Relaxed structures from a DFT study of an O vacancy near the interface of amorphous Al2O3 on amorphous InGaZnO4

They can include metastable forms and reference structures, such as a clean host or a free molecule. Learned potentials proposed many of the starting structures, and made any amorphous part.

A periodic cell (Al104Ga40In40O315Zn40), relaxed in HSE06:
539
Lattice="11 11 0 -11 11 0 0 0 25.6374" pbc="T T T"
O -3.426 9.461 0.217
O 7.572 9.456 0.216
O 0.258 9.903 0.225
O 0.262 20.896 0.216
Ga -2.694 3.751 0.298
Ga -2.705 14.749 0.295
In 2.579 3.945 0.483
In 2.577 14.953 0.481
O -5.302 7.191 0.644
O 5.687 7.183 0.617
Zn -4.096 11.224 0.647
Zn 6.911 11.222 0.649
Zn -7.456 11.544 0.671
Zn 3.535 11.55 0.663
In -1.597 9.069 1.045
In -1.596 20.065 1.039
O -2.019 5.325 1.071
In -0.046 6.129 1.148
In -7.426 7.516 1.062
In 3.572 7.515 1.054
O 1.388 7.708 1.107
Ga -5.321 16.303 1.06
O -2.034 16.324 1.071
Ga 5.683 16.307 1.065
In -0.057 17.123 1.139
O 1.382 18.698 1.107
O -5.165 14.221 1.165
O 5.831 14.221 1.169
O 3.828 5.394 1.275
O 3.83 16.396 1.279
O -1.919 2.683 1.608
Zn -0.01 2.878 1.609
O -7.664 9.801 1.575
O 3.336 9.81 1.573
O -7.944 13.21 1.636
O 3.045 13.212 1.63
O -1.924 13.683 1.606
Zn -0.015 13.881 1.606
O 0.385 0.946 1.712
O 0.38 11.952 1.718
Zn -9.543 9.636 1.811
Zn 1.459 9.64 1.815
O 0.917 4.465 2.182
O 0.914 15.47 2.175
O -5.199 11.285 2.311
O 5.813 11.283 2.319
O -1.345 7.528 2.515
O -2.195 10.554 2.484
O 8.804 10.554 2.472
O -1.344 18.524 2.512
Ga -5.188 13.103 2.561
Ga 5.816 13.104 2.563
O -4.627 16.566 2.848
O -4.623 5.565 2.853
Zn -2.562 5.794 2.924
Zn -2.564 16.792 2.929
O -6.709 7.699 3.07
O 4.293 7.7 3.059
Ga -0.63 11.284 3.084
Ga 10.369 11.281 3.074
Ga -8.152 13.018 3.434
Ga 2.845 13.02 3.43
Zn -2.142 2.855 3.517
O 0.411 9.717 3.484
In -6.729 9.875 3.456
In 4.269 9.876 3.455
Zn -2.146 13.851 3.516
O 0.411 20.715 3.481
O 1.068 6.71 3.696
O 1.073 17.711 3.703
O -3.834 13.04 3.808
O 7.17 13.047 3.809
Ga -0.252 7.967 3.944
O -6.395 13.659 3.878
O 4.603 13.659 3.874
Ga -0.25 18.966 3.94
Ga 1.356 4.867 3.963
Zn -5.998 15.669 3.979
Zn 4.999 15.67 3.976
Ga 1.354 15.868 3.96
In -3.616 10.903 4.133
In 7.378 10.904 4.121
O -8.097 11.341 4.115
O 2.902 11.344 4.118
O -1.702 4.551 4.257
Zn 2.886 7.111 4.256
In -4.988 7.328 4.284
In 6.01 7.327 4.279
O -1.703 15.545 4.259
Zn 2.888 18.111 4.273
O 1.648 3.002 4.37
O -4.973 9.385 4.397
O 6.024 9.383 4.4
O 1.64 14.003 4.361
O -0.879 1.449 4.471
O -0.885 12.449 4.483
O 3.216 5.176 4.558
O 3.214 16.173 4.56
O -3.113 6.908 5.011
Zn -9.39 10.175 5.028
Zn 1.61 10.174 5.029
O -3.112 17.898 5
O -8.028 8.827 5.129
O 2.972 8.824 5.117
O -2.254 10.074 5.512
O 8.743 10.07 5.493
Ga -5.301 13.398 5.507
Ga 5.696 13.403 5.504
O -4.827 15.199 5.524
O 6.169 15.203 5.523
Zn 0.133 2.963 5.679
O -0.377 8.112 5.735
Zn 0.128 13.961 5.676
O -0.38 19.111 5.732
O 0.861 4.915 5.882
In -2.759 5.012 5.949
O -4.431 11.871 5.939
O 6.565 11.873 5.931
O 0.858 15.914 5.881
In -2.759 16.004 5.953
O -5.951 6.843 6.12
O 5.055 6.84 6.118
In 2.791 4.038 6.372
In 2.787 15.041 6.374
In -1.229 11.541 6.496
In 9.771 11.54 6.469
In -2.348 8.232 6.573
O -6.866 13.321 6.585
O 4.133 13.328 6.584
In -2.353 19.228 6.557
Zn 0.281 6.548 6.717
O -10.178 10.74 6.722
O 0.825 10.74 6.723
Zn 0.277 17.548 6.715
In -7.13 8.306 6.936
In 3.868 8.3 6.925
O -1.269 2.597 7.022
O -1.269 13.602 7.037
Zn -8.265 11.946 7.128
Zn 2.738 11.946 7.112
O 1.491 2.544 7.195
O 1.491 13.545 7.192
O -6.852 10.402 7.302
O 4.151 10.397 7.285
Zn -5.369 5.404 7.382
O -1.607 6.311 7.364
Zn -5.366 16.404 7.387
O -1.612 17.312 7.362
O 1.733 7.705 7.609
O 1.726 18.705 7.617
In -4.624 10.826 7.678
In 6.372 10.82 7.661
O -3.57 4.441 7.779
O -3.943 8.819 7.811
O 7.064 8.818 7.805
O -3.567 15.437 7.787
Ga 0.823 9.318 7.925
Ga 0.825 20.322 7.928
O 3.993 4.498 7.996
O 3.987 15.502 8.002
O 8.441 11.426 8.134
O -2.555 11.425 8.162
In -2.908 13.563 8.519
In 8.091 13.56 8.489
Ga -6.581 13.725 8.556
Ga 4.414 13.727 8.561
O -0.86 9.064 8.657
O -4.913 12.893 8.653
O 6.086 12.901 8.652
O -0.862 20.071 8.658
In 0.258 3.027 8.83
In 0.243 14.024 8.82
Zn -2.443 5.518 9.007
O -6.803 8.336 9.029
O 4.204 8.334 9.018
Zn -2.44 16.518 9.012
O -7.664 12.18 9.129
O 3.34 12.173 9.109
Ga -7.113 10.232 9.194
Ga 3.892 10.23 9.177
O -5.082 6.12 9.275
O 5.92 6.12 9.277
O -9.023 9.783 9.36
O 1.985 9.779 9.351
O -0.022 1.106 9.573
O -1.564 3.788 9.617
Zn 2.27 7.612 9.577
In -4.706 8.147 9.647
In 6.301 8.146 9.644
O -0.025 12.095 9.552
O -1.559 14.799 9.642
Zn 2.251 18.594 9.582
O -5.299 10.391 9.788
O 5.705 10.39 9.77
O 1.697 3.91 10.011
In -1.624 10.932 10.005
In 9.379 10.918 9.957
O 1.653 14.909 10.032
Zn 1.681 11.523 10.146
O -2.663 7.058 10.226
Ga -1.005 7.91 10.155
Zn -9.325 11.515 10.18
O -2.667 18.063 10.226
Ga -1.01 18.913 10.155
Ga 4.718 5.3 10.384
O 0.505 6.942 10.402
O -6.462 14.443 10.369
O 4.505 14.45 10.375
Ga 4.699 16.307 10.37
O 0.485 17.928 10.409
Zn 6.146 12.234 10.547
Zn -4.861 12.246 10.561
O -2.908 12.508 10.596
O 8.099 12.484 10.584
O 3.232 6.441 10.768
O 3.223 17.441 10.771
Ga 2.889 3.03 11.187
Ga 2.86 14.041 11.202
O -1.245 9.372 11.322
O -1.234 20.389 11.31
In 1.25 5.359 11.6
In 1.165 16.323 11.628
In -1.814 2.842 11.711
O -8.813 12.441 11.746
O 2.184 12.428 11.724
In -1.813 13.843 11.761
O 5.899 8.502 11.944
O -7.626 9.379 11.877
O 3.387 9.361 11.872
O -5.551 5.944 12.027
O 5.459 5.942 12.036
Zn -3.456 6.273 11.969
Ga -6.779 7.532 11.989
Ga 4.24 7.528 11.993
O -5.11 8.497 11.954
Zn -3.441 17.274 11.986
O -0.061 3.737 12.175
O -5.744 12.227 12.248
O 5.271 12.229 12.235
O -0.061 14.683 12.293
O -2.863 4.523 12.402
Zn -6.012 10.341 12.429
Zn 4.988 10.346 12.426
O -2.887 15.518 12.417
O 2.878 4.278 12.505
O 2.832 15.279 12.528
O -0.839 1.162 12.835
O -0.873 12.07 12.792
Ga 0.984 1.309 13.122
Ga -1.197 8.928 13.122
Ga 0.948 12.262 13.067
Ga -1.203 19.939 13.103
O -2.703 7.755 13.215
O -2.7 18.772 13.195
O 0.553 8.255 13.441
Ga -8.719 9.119 13.364
Ga 2.29 9.099 13.352
Zn 4.355 15.916 13.438
Zn 4.371 4.924 13.465
O 3.289 7.337 13.528
O 3.276 18.363 13.528
O 0.541 19.283 13.463
O 0.643 5.591 13.677
Ga -5.06 13.043 13.708
Ga 5.949 13.059 13.691
O 0.561 16.619 13.659
Ga -4.315 8.434 13.766
Ga 6.694 8.453 13.758
O -3.21 13.181 13.781
O 7.801 13.208 13.806
Al 0.012 3.999 13.924
O 1.535 10.74 13.924
O -9.464 10.77 13.953
O 5.885 14.86 14.01
Al -3.23 4.073 14.068
O -4.758 10.182 14.081
O 6.26 10.208 14.064
O -5.12 14.843 14.062
Al 0.061 14.994 14.091
Al -3.24 15.065 14.086
O 1.039 2.644 14.358
O 1.003 13.518 14.352
O -1.5 9.925 14.614
O 9.489 9.944 14.585
Al 0.677 6.966 14.68
Al 0.627 17.974 14.685
O -1.513 3.882 14.848
In -1.693 12.057 14.793
In 9.307 12.067 14.805
O -1.564 14.79 14.87
O -3.523 5.581 15.05
O -3.511 16.598 15.043
O -7.9 9.23 15.133
O 3.118 9.223 15.116
O -5.248 7.604 15.227
O 5.748 7.648 15.209
Al -7.357 7.505 15.34
Al 3.694 7.51 15.338
O 4.183 5.702 15.39
O -5.678 12.449 15.388
O 5.324 12.467 15.368
O 4.134 16.699 15.357
O -0.78 7.223 15.62
O -0.815 18.223 15.649
Al -9.055 10.441 15.695
Al 1.955 10.431 15.665
Al -4.818 10.926 15.681
Al 6.191 10.952 15.663
Al -5.163 5.686 15.831
O 2.015 6.765 15.765
O 3.086 14.4 15.843
O 1.976 17.769 15.754
O 3.096 3.413 15.879
Al -5.116 16.638 15.877
Al -1.174 19.972 16.038
Al 1.407 2.549 16.124
Al 2.516 5.063 16.145
Al -2.344 6.48 16.065
Al -1.153 8.959 16.072
Al 1.417 13.524 16.094
O 0.687 15.267 16.091
Al 2.461 16.045 16.09
Al -2.395 17.489 16.133
O -3.177 11.306 16.224
O 7.826 11.317 16.227
O -8.765 12.014 16.325
O 2.249 11.994 16.317
O -0.468 1.89 16.415
O 0.719 4.277 16.395
O -2.795 8.233 16.379
O 8.192 8.28 16.369
O 0.482 9.648 16.386
Al -6.377 13.763 16.443
Al 4.605 13.76 16.424
O 0.449 20.67 16.398
O -0.472 12.865 16.48
Al -1.152 3.582 16.683
Al -1.221 14.55 16.685
O -5.468 9.742 16.802
O 5.525 9.791 16.79
O -5.211 15.083 16.835
O 5.755 15.097 16.779
Al -4.48 8.21 16.935
Al 6.504 8.262 16.897
O -2.072 5.138 17.211
O 8.082 13.806 17.229
O -2.079 16.117 17.247
O -7.045 7.663 17.297
O 3.997 7.687 17.308
O -2.92 13.781 17.305
O -4.318 17.46 17.344
O -4.348 6.385 17.37
Al -3.71 4.314 17.624
O -8.283 10.164 17.694
O 2.736 10.162 17.705
Al -6.817 9.309 17.846
Al -3.095 12.118 17.789
Al 7.91 12.157 17.779
O 2.606 5.236 17.909
Al 4.208 9.333 17.857
O -6.698 12.913 17.94
O 4.303 12.927 17.934
Al -3.763 15.224 17.9
O 2.536 16.207 17.861
O 1.535 2.545 18.118
Al 0.999 9.571 18.097
Al 2.643 12.047 18.149
O 1.554 13.569 18.063
Al 0.968 20.582 18.107
Al -8.367 12.051 18.161
Al 2.73 17.873 18.334
Al 2.777 6.901 18.355
O -0.711 3.489 18.53
Al 1.125 4.332 18.495
O -0.644 14.507 18.495
O 1.397 7.943 18.588
O -0.8 9.078 18.564
Al -0.106 12.773 18.626
Al 1.172 15.293 18.625
O 1.377 18.95 18.574
O -0.813 20.082 18.606
Al -0.103 1.798 18.721
O -4.267 8.485 18.718
O 6.744 8.55 18.696
O -4.513 11.511 18.657
O 6.497 11.553 18.662
O 0.875 11.197 18.832
O -1.665 11.785 18.756
O 9.335 11.812 18.758
O 0.096 5.753 18.853
O -10.141 11.192 18.872
O 0.151 16.755 18.895
Al -3.799 6.773 19.148
Al -3.804 17.858 19.101
Al -1.544 5.041 19.219
Al -1.482 16.047 19.157
O -3.543 4.734 19.335
O -2.065 6.827 19.348
Al -0.305 7.426 19.275
O -2.077 17.792 19.311
Al -0.299 18.439 19.282
Al -5.883 12.486 19.477
Al 5.117 12.511 19.48
O -6.457 9.338 19.631
O 4.562 9.355 19.64
Al -1.517 10.28 19.658
Al 9.485 10.309 19.671
Al -4.622 9.95 19.795
Al 6.385 9.994 19.796
O -7.657 11.868 19.894
O 3.346 11.878 19.892
O 3.458 17.733 19.944
O 3.502 6.755 19.966
O 1.835 4.276 20.307
O 6 6.375 20.319
O 1.879 15.234 20.338
O -5.054 6.383 20.353
O 0.448 12.91 20.439
O 0.438 1.897 20.501
O -3.007 10.153 20.506
O 7.994 10.189 20.518
O -5.012 13.786 20.456
O 5.977 13.804 20.464
Al -6.16 7.756 20.735
Al 0.964 11.198 20.717
Al 4.869 7.765 20.751
O 2.053 9.759 20.848
Al -10.033 11.182 20.752
Al -4.92 15.611 20.783
Al 6.15 15.622 20.789
O -1.228 4.705 20.948
O -8.941 9.742 20.863
Al -7.251 10.453 20.949
O -5.43 11.34 20.886
O 5.573 11.355 20.891
O -1.269 15.704 20.906
Al 2.928 5.475 21.024
O 0.107 7.465 21.001
Al 3.747 10.454 20.953
O 0.086 18.466 21.008
O -0.561 10.365 21.087
Al 2.945 16.469 21.052
O -0.568 21.366 21.11
Al 1.303 3.034 21.447
O -4.808 8.778 21.455
O 6.222 8.77 21.452
Al 1.293 13.995 21.465
O 4.351 4.561 21.616
O 4.37 15.573 21.642
Al 0.066 5.774 21.806
Al 1.658 8.175 21.764
Al -4.405 12.648 21.819
Al 6.595 12.665 21.818
Al 0.038 16.768 21.792
Al 1.651 19.155 21.774
O -7.39 8.23 22.004
O 3.626 8.289 21.996
O 1.841 6.298 22.144
Al -3.415 9.609 22.132
Al 7.593 9.623 22.138
O 1.81 17.269 22.139
O -2.745 13.335 22.243
O 8.255 13.346 22.248
O -3.817 4.854 22.305
O -3.844 15.838 22.282
Al -2.133 4.202 22.389
Al -2.154 15.188 22.36
O 0.989 11.471 22.53
O -8.322 13.448 22.483
O 2.676 13.464 22.507
O 0.464 3.999 22.633
O -10.003 11.428 22.563
O 0.408 14.973 22.609
O -7.142 10.928 22.754
O 3.857 10.946 22.756
Al -0.4 10.237 22.869
Al -6.871 14.355 22.903
Al 4.138 14.363 22.913
Al -0.401 21.223 22.889
O -1.948 9.071 22.986
O 9.049 9.069 22.998
O -4.014 11.098 23.003
O 6.99 11.107 23.011
O -1.209 5.936 23.085
O -5.402 13.389 23.118
O 5.602 13.39 23.128
O -1.237 16.926 23.064
O 0.759 8.856 23.268
Al -8.537 11.852 23.306
Al 2.455 11.857 23.302
O 0.749 19.825 23.273
O -5.966 6.448 23.613
O 5.031 6.459 23.553
Al -6.853 7.911 23.63
Al 4.145 7.924 23.619
Al -4.421 5.756 23.712
Al -5.656 10.832 23.722
Al 5.344 10.844 23.724
Al -4.43 16.754 23.693
Al -1.725 18.448 23.75
Al -1.718 7.457 23.754
Al -2.305 12.723 23.863
Al 8.694 12.721 23.862
O -1.685 3.54 24.19
O -3.416 7.159 24.185
O -5.637 9.128 24.238
O 5.363 9.135 24.233
O -1.018 11.524 24.173
O 9.98 11.524 24.183
O -1.703 14.54 24.188
O -3.423 18.152 24.179
Al 0.101 3.928 24.317
Al 0.084 14.918 24.307
O -6.949 14.472 24.668
O 4.057 14.475 24.678
O 2.829 8.048 24.752
O 2.829 19.045 24.759
Al 1.039 8.391 25.001
O -8.857 11.536 24.966
O 2.13 11.529 24.958
Al -5.292 13.646 25.01
Al 5.711 13.645 25.02
Al 1.039 19.377 25.004
O -4.307 4.61 25.103
O -4.322 15.606 25.086
O 0.998 5.122 25.22
O -0.734 7.658 25.22
Al -4.445 8.213 25.183
Al 6.554 8.214 25.174
O -5.812 11.81 25.209
O 5.19 11.811 25.218
O -3.505 12.955 25.17
O 7.499 12.959 25.174
O 0.987 16.115 25.204
O -0.741 18.644 25.218
O 0.568 2.562 25.321
O 0.554 13.558 25.316
Al 0.43 0.734 25.482
Al 0.422 11.734 25.486
